Relaxed structures from a DFT study of Zn(C2H5)(hfac) adsorbed on Ru(0001)

They can include metastable forms and reference structures, such as a clean host or a free molecule. Learned potentials proposed many of the starting structures, and made any amorphous part.

A slab (C7F6H6O2Ru100Zn), relaxed in rev-vdW-DF2 with the first 50 atoms held:
122
Lattice="13.5531 0 0 -6.7765 11.7373 0 0 0 25" pbc="T T F"
Ru 0 1.565 6
Ru 2.711 1.565 6
Ru 5.421 1.565 6
Ru 8.132 1.565 6
Ru 10.842 1.565 6
Ru -1.355 3.912 6
Ru 1.355 3.912 6
Ru 4.066 3.912 6
Ru 6.777 3.912 6
Ru 9.487 3.912 6
Ru -2.711 6.26 6
Ru 0 6.26 6
Ru 2.711 6.26 6
Ru 5.421 6.26 6
Ru 8.132 6.26 6
Ru -4.066 8.607 6
Ru -1.355 8.607 6
Ru 1.355 8.607 6
Ru 4.066 8.607 6
Ru 6.776 8.607 6
Ru -5.421 10.955 6
Ru -2.711 10.955 6
Ru 0 10.955 6
Ru 2.711 10.955 6
Ru 5.421 10.955 6
Ru 1.355 0.782 8.138
Ru 4.066 0.782 8.138
Ru 6.777 0.782 8.138
Ru 9.487 0.782 8.138
Ru 12.198 0.782 8.138
Ru 0 3.13 8.138
Ru 2.711 3.13 8.138
Ru 5.421 3.13 8.138
Ru 8.132 3.13 8.138
Ru 10.843 3.13 8.138
Ru -1.355 5.477 8.138
Ru 1.355 5.477 8.138
Ru 4.066 5.477 8.138
Ru 6.777 5.477 8.138
Ru 9.487 5.477 8.138
Ru -2.711 7.825 8.138
Ru 0 7.825 8.138
Ru 2.711 7.825 8.138
Ru 5.421 7.825 8.138
Ru 8.132 7.825 8.138
Ru -4.066 10.172 8.138
Ru -1.355 10.172 8.138
Ru 1.355 10.172 8.138
Ru 4.066 10.172 8.138
Ru 6.777 10.172 8.138
Ru 0.013 1.577 10.258
Ru 2.72 1.567 10.287
Ru 5.426 1.563 10.281
Ru 8.139 1.566 10.287
Ru 10.83 1.57 10.294
Ru -1.357 3.917 10.27
Ru 1.359 3.917 10.275
Ru 4.066 3.913 10.273
Ru 6.779 3.91 10.28
Ru 9.482 3.917 10.275
Ru -2.711 6.262 10.273
Ru -0.004 6.261 10.272
Ru 2.709 6.259 10.278
Ru 5.424 6.253 10.282
Ru 8.135 6.259 10.28
Ru -4.071 8.609 10.276
Ru -1.359 8.607 10.269
Ru 1.355 8.609 10.275
Ru 4.07 8.602 10.27
Ru 6.775 8.607 10.255
Ru -5.432 10.948 10.278
Ru 5.417 10.941 10.253
Ru -2.713 10.955 10.281
Ru -0.007 10.957 10.278
Ru 2.705 10.955 10.275
Ru 1.385 0.818 12.334
Ru 4.089 0.781 12.343
Ru 6.762 0.793 12.336
Ru 12.285 0.815 12.302
Ru 2.724 3.138 12.338
Ru 5.425 3.132 12.341
Ru 8.126 3.139 12.345
Ru 0.024 3.17 12.332
Ru -1.357 5.486 12.335
Ru 1.356 5.487 12.337
Ru 4.07 5.48 12.34
Ru 6.787 5.47 12.341
Ru 9.484 5.489 12.343
Ru -2.713 7.827 12.341
Ru -0.013 7.813 12.331
Ru 2.701 7.785 12.332
Ru 5.426 7.785 12.327
Ru 8.13 7.827 12.34
Ru -4.057 10.163 12.339
Ru -1.38 10.17 12.336
Ru 1.303 10.155 12.333
Ru 9.498 0.761 12.405
Ru 10.836 3.187 12.355
Ru 4.03 10.109 12.431
Ru 6.769 10.207 12.404
O 12.818 0.556 14.296
C 6.185 10.907 14.392
O 9.941 0.247 14.479
C 4.92 10.153 14.479
C 3.569 10.666 14.483
Zn 11.141 1.823 14.678
H 0.04 3.658 14.864
H 5.021 9.153 14.912
F 1.282 10.083 14.893
F 2.785 8.53 15.288
C 2.577 9.869 15.317
F -5.187 11.186 15.348
H -2.398 4.288 15.394
C 7.164 10.586 15.519
F 7.378 9.253 15.65
C -1.925 3.381 15.793
C -0.41 3.497 15.868
H 0.063 2.598 16.29
H -0.104 4.366 16.477
F 2.613 10.253 16.61
F 6.677 11.029 16.716
H 11.172 3.16 16.772

A slab (C7F6H6O2Ru100Zn), relaxed in rev-vdW-DF2 with the first 50 atoms held:
122
Lattice="13.5531 0 0 -6.7765 11.7373 0 0 0 25" pbc="T T F"
Ru 0 1.565 6
Ru 2.711 1.565 6
Ru 5.421 1.565 6
Ru 8.132 1.565 6
Ru 10.842 1.565 6
Ru -1.355 3.912 6
Ru 1.355 3.912 6
Ru 4.066 3.912 6
Ru 6.777 3.912 6
Ru 9.487 3.912 6
Ru -2.711 6.26 6
Ru 0 6.26 6
Ru 2.711 6.26 6
Ru 5.421 6.26 6
Ru 8.132 6.26 6
Ru -4.066 8.607 6
Ru -1.355 8.607 6
Ru 1.355 8.607 6
Ru 4.066 8.607 6
Ru 6.776 8.607 6
Ru -5.421 10.955 6
Ru -2.711 10.955 6
Ru 0 10.955 6
Ru 2.711 10.955 6
Ru 5.421 10.955 6
Ru 1.355 0.782 8.138
Ru 4.066 0.782 8.138
Ru 6.777 0.782 8.138
Ru 9.487 0.782 8.138
Ru 12.198 0.782 8.138
Ru 0 3.13 8.138
Ru 2.711 3.13 8.138
Ru 5.421 3.13 8.138
Ru 8.132 3.13 8.138
Ru 10.843 3.13 8.138
Ru -1.355 5.477 8.138
Ru 1.355 5.477 8.138
Ru 4.066 5.477 8.138
Ru 6.777 5.477 8.138
Ru 9.487 5.477 8.138
Ru -2.711 7.825 8.138
Ru 0 7.825 8.138
Ru 2.711 7.825 8.138
Ru 5.421 7.825 8.138
Ru 8.132 7.825 8.138
Ru -4.066 10.172 8.138
Ru -1.355 10.172 8.138
Ru 1.355 10.172 8.138
Ru 4.066 10.172 8.138
Ru 6.777 10.172 8.138
Ru -0.002 1.56 10.278
Ru 2.713 1.574 10.287
Ru 5.423 1.559 10.277
Ru 8.131 1.565 10.273
Ru 10.839 1.564 10.269
Ru -1.358 3.914 10.274
Ru 1.354 3.911 10.276
Ru 4.063 3.901 10.296
Ru 6.778 3.91 10.27
Ru 9.486 3.911 10.273
Ru -2.714 6.261 10.276
Ru -0.006 6.269 10.27
Ru 2.694 6.267 10.253
Ru 5.438 6.269 10.255
Ru 8.136 6.262 10.274
Ru -4.066 8.608 10.273
Ru -1.362 8.617 10.282
Ru 1.353 8.608 10.256
Ru 4.051 8.603 10.279
Ru 6.783 8.616 10.286
Ru -5.42 10.962 10.282
Ru -2.712 10.961 10.282
Ru 0 10.96 10.28
Ru 2.709 10.952 10.277
Ru 5.42 10.954 10.281
Ru 1.356 0.766 12.336
Ru 4.071 0.774 12.349
Ru 6.789 0.771 12.342
Ru 9.489 0.78 12.341
Ru 12.183 0.762 12.334
Ru -0.043 3.099 12.331
Ru 8.137 3.133 12.338
Ru 10.823 3.125 12.331
Ru -1.397 5.489 12.33
Ru 4.141 5.537 12.299
Ru 6.821 5.478 12.325
Ru 9.49 5.475 12.341
Ru -2.707 7.829 12.341
Ru -0.035 7.85 12.326
Ru 5.47 7.836 12.331
Ru 8.142 7.827 12.338
Ru -4.063 10.173 12.34
Ru -1.357 10.183 12.342
Ru 1.357 10.169 12.34
Ru 4.059 10.184 12.338
Ru 6.787 10.193 12.343
Ru 5.474 3.101 12.355
Ru 2.692 3.153 12.405
Ru 1.274 5.482 12.428
Ru 2.744 7.795 12.413
O 4.192 6.099 14.317
C 3.057 6.923 14.4
O 2.468 3.788 14.458
C 1.528 4.787 14.479
C 1.767 6.213 14.48
Zn 4.496 4.109 14.656
F -0.125 3.103 14.883
H 0.956 6.804 14.916
H 4.463 1.001 15.027
H 6.458 2.574 15.328
C 0.344 4.327 15.316
F -0.708 5.18 15.301
F 4.392 8.665 15.365
C 3.266 7.931 15.528
F 2.222 8.789 15.645
C 5.476 2.793 15.768
C 4.638 1.54 15.979
H 3.65 1.76 16.411
H 5.151 0.83 16.65
F 0.703 4.152 16.605
H 5.642 3.353 16.704
F 3.389 7.29 16.727

A slab (C7F6H6O2Ru100Zn), relaxed in rev-vdW-DF2 with the first 50 atoms held:
122
Lattice="13.5531 0 0 -6.7765 11.7373 0 0 0 25" pbc="T T F"
Ru 0 1.565 6
Ru 2.711 1.565 6
Ru 5.421 1.565 6
Ru 8.132 1.565 6
Ru 10.842 1.565 6
Ru -1.355 3.912 6
Ru 1.355 3.912 6
Ru 4.066 3.912 6
Ru 6.777 3.912 6
Ru 9.487 3.912 6
Ru -2.711 6.26 6
Ru 0 6.26 6
Ru 2.711 6.26 6
Ru 5.421 6.26 6
Ru 8.132 6.26 6
Ru -4.066 8.607 6
Ru -1.355 8.607 6
Ru 1.355 8.607 6
Ru 4.066 8.607 6
Ru 6.776 8.607 6
Ru -5.421 10.955 6
Ru -2.711 10.955 6
Ru 0 10.955 6
Ru 2.711 10.955 6
Ru 5.421 10.955 6
Ru 1.355 0.782 8.138
Ru 4.066 0.782 8.138
Ru 6.777 0.782 8.138
Ru 9.487 0.782 8.138
Ru 12.198 0.782 8.138
Ru 0 3.13 8.138
Ru 2.711 3.13 8.138
Ru 5.421 3.13 8.138
Ru 8.132 3.13 8.138
Ru 10.843 3.13 8.138
Ru -1.355 5.477 8.138
Ru 1.355 5.477 8.138
Ru 4.066 5.477 8.138
Ru 6.777 5.477 8.138
Ru 9.487 5.477 8.138
Ru -2.711 7.825 8.138
Ru 0 7.825 8.138
Ru 2.711 7.825 8.138
Ru 5.421 7.825 8.138
Ru 8.132 7.825 8.138
Ru -4.066 10.172 8.138
Ru -1.355 10.172 8.138
Ru 1.355 10.172 8.138
Ru 4.066 10.172 8.138
Ru 6.777 10.172 8.138
Ru 0 1.569 10.271
Ru 2.713 1.571 10.277
Ru 5.417 1.562 10.282
Ru 8.13 1.567 10.273
Ru 10.836 1.57 10.274
Ru -1.354 3.914 10.273
Ru 1.354 3.915 10.273
Ru 4.061 3.912 10.28
Ru 6.771 3.905 10.283
Ru 9.487 3.91 10.277
Ru -2.712 6.258 10.274
Ru 0.001 6.26 10.269
Ru 2.713 6.263 10.277
Ru 5.42 6.263 10.257
Ru 8.126 6.254 10.269
Ru -4.063 8.607 10.275
Ru -1.35 8.611 10.278
Ru 1.356 8.607 10.28
Ru 4.075 8.599 10.279
Ru 6.777 8.592 10.254
Ru -5.41 10.959 10.296
Ru -2.721 10.954 10.288
Ru -0.008 10.953 10.281
Ru 2.698 10.958 10.285
Ru 5.404 10.968 10.254
Ru 6.777 0.783 12.34
Ru 9.479 0.79 12.338
Ru 12.171 0.82 12.325
Ru -0.003 3.133 12.338
Ru 5.413 3.126 12.341
Ru 8.126 3.132 12.34
Ru 10.844 3.133 12.341
Ru 2.712 3.15 12.34
Ru 6.772 5.439 12.326
Ru 9.499 5.435 12.331
Ru -1.342 5.465 12.331
Ru 1.357 5.479 12.341
Ru 4.069 5.481 12.341
Ru -2.659 7.802 12.33
Ru 0.025 7.823 12.335
Ru 2.703 7.818 12.34
Ru -1.341 10.182 12.336
Ru 1.332 10.172 12.343
Ru 4.029 10.209 12.329
Ru 6.685 10.21 12.299
Ru 1.354 0.84 12.355
Ru 4.07 0.792 12.351
Ru 8.171 7.755 12.428
Ru 5.431 7.869 12.414
Ru -4.076 10.142 12.403
O 6.186 9.97 14.32
C 6.038 8.575 14.402
C 7.296 7.811 14.481
C 8.651 8.315 14.479
O -4.505 9.628 14.458
Zn -5.798 11.224 14.654
H 3.722 0.979 14.918
H 7.188 6.813 14.917
F -2.618 7.723 14.889
H 1.388 1.954 15.308
F 9.427 6.179 15.298
C -3.913 7.517 15.316
F 3.863 8.865 15.369
C 5.061 8.254 15.53
F 4.837 6.921 15.647
C 1.692 0.989 15.735
C 3.2 0.868 15.892
H -3.27 11.636 16.31
H 3.597 1.664 16.545
F -3.945 7.913 16.607
H 1.159 0.861 16.693
F 5.556 8.679 16.729

A slab (C7F6H6O2Ru100Zn), relaxed in rev-vdW-DF2 with the first 50 atoms held:
122
Lattice="13.5531 0 0 -6.7765 11.7373 0 0 0 25" pbc="T T F"
Ru 0 1.565 6
Ru 2.711 1.565 6
Ru 5.421 1.565 6
Ru 8.132 1.565 6
Ru 10.842 1.565 6
Ru -1.355 3.912 6
Ru 1.355 3.912 6
Ru 4.066 3.912 6
Ru 6.777 3.912 6
Ru 9.487 3.912 6
Ru -2.711 6.26 6
Ru 0 6.26 6
Ru 2.711 6.26 6
Ru 5.421 6.26 6
Ru 8.132 6.26 6
Ru -4.066 8.607 6
Ru -1.355 8.607 6
Ru 1.355 8.607 6
Ru 4.066 8.607 6
Ru 6.776 8.607 6
Ru -5.421 10.955 6
Ru -2.711 10.955 6
Ru 0 10.955 6
Ru 2.711 10.955 6
Ru 5.421 10.955 6
Ru 1.355 0.782 8.138
Ru 4.066 0.782 8.138
Ru 6.777 0.782 8.138
Ru 9.487 0.782 8.138
Ru 12.198 0.782 8.138
Ru 0 3.13 8.138
Ru 2.711 3.13 8.138
Ru 5.421 3.13 8.138
Ru 8.132 3.13 8.138
Ru 10.843 3.13 8.138
Ru -1.355 5.477 8.138
Ru 1.355 5.477 8.138
Ru 4.066 5.477 8.138
Ru 6.777 5.477 8.138
Ru 9.487 5.477 8.138
Ru -2.711 7.825 8.138
Ru 0 7.825 8.138
Ru 2.711 7.825 8.138
Ru 5.421 7.825 8.138
Ru 8.132 7.825 8.138
Ru -4.066 10.172 8.138
Ru -1.355 10.172 8.138
Ru 1.355 10.172 8.138
Ru 4.066 10.172 8.138
Ru 6.777 10.172 8.138
Ru 6.772 3.897 10.249
Ru -0.003 1.564 10.27
Ru 2.71 1.566 10.278
Ru 5.424 1.56 10.271
Ru 8.13 1.562 10.253
Ru 10.839 1.566 10.278
Ru -1.356 3.913 10.282
Ru 1.35 3.915 10.279
Ru 4.063 3.913 10.278
Ru 9.479 3.905 10.276
Ru -2.703 6.261 10.292
Ru 0.005 6.258 10.283
Ru 2.717 6.26 10.286
Ru 5.407 6.267 10.286
Ru 8.145 6.272 10.257
Ru -4.062 8.612 10.274
Ru -1.357 8.608 10.274
Ru 1.357 8.606 10.28
Ru 4.058 8.613 10.267
Ru 6.774 8.611 10.267
Ru 0.003 10.947 10.284
Ru -5.423 10.958 10.275
Ru -2.712 10.955 10.279
Ru 2.715 10.954 10.281
Ru 5.421 10.958 10.274
Ru 4.059 0.745 12.335
Ru 6.78 0.742 12.328
Ru 1.345 0.775 12.334
Ru 9.486 0.783 12.34
Ru 12.195 0.788 12.34
Ru -0.022 3.126 12.338
Ru 2.664 3.114 12.337
Ru 10.856 3.119 12.339
Ru -1.329 5.476 12.343
Ru 1.343 5.489 12.336
Ru 6.864 5.514 12.301
Ru 9.503 5.516 12.342
Ru -2.702 7.835 12.341
Ru 0.003 7.827 12.342
Ru 2.708 7.833 12.343
Ru 5.414 7.874 12.333
Ru 8.151 7.864 12.326
Ru -4.065 10.179 12.34
Ru -1.352 10.175 12.341
Ru 1.366 10.165 12.342
Ru 4.064 10.177 12.343
Ru 6.781 10.168 12.346
Ru 5.393 3.076 12.43
Ru 8.129 3.157 12.39
Ru 4.097 5.466 12.407
O 7.531 5.24 14.271
C 7.603 3.846 14.383
C 6.309 3.142 14.482
C 4.978 3.697 14.487
O 4.626 5.023 14.454
Zn 5.938 6.627 14.664
H 6.38 2.143 14.921
F 2.673 3.152 14.87
H 6.723 9.727 15.028
F 4.148 1.594 15.338
C 3.96 2.935 15.325
F 9.806 4.017 15.317
H 4.976 9.69 15.354
C 8.576 3.48 15.502
F 8.724 2.137 15.629
C 5.96 9.429 15.775
C 6.058 7.957 16.132
F 3.974 3.359 16.605
H 7.027 7.713 16.596
F 8.125 3.945 16.702
H 6.122 10.07 16.66
H 5.254 7.651 16.82
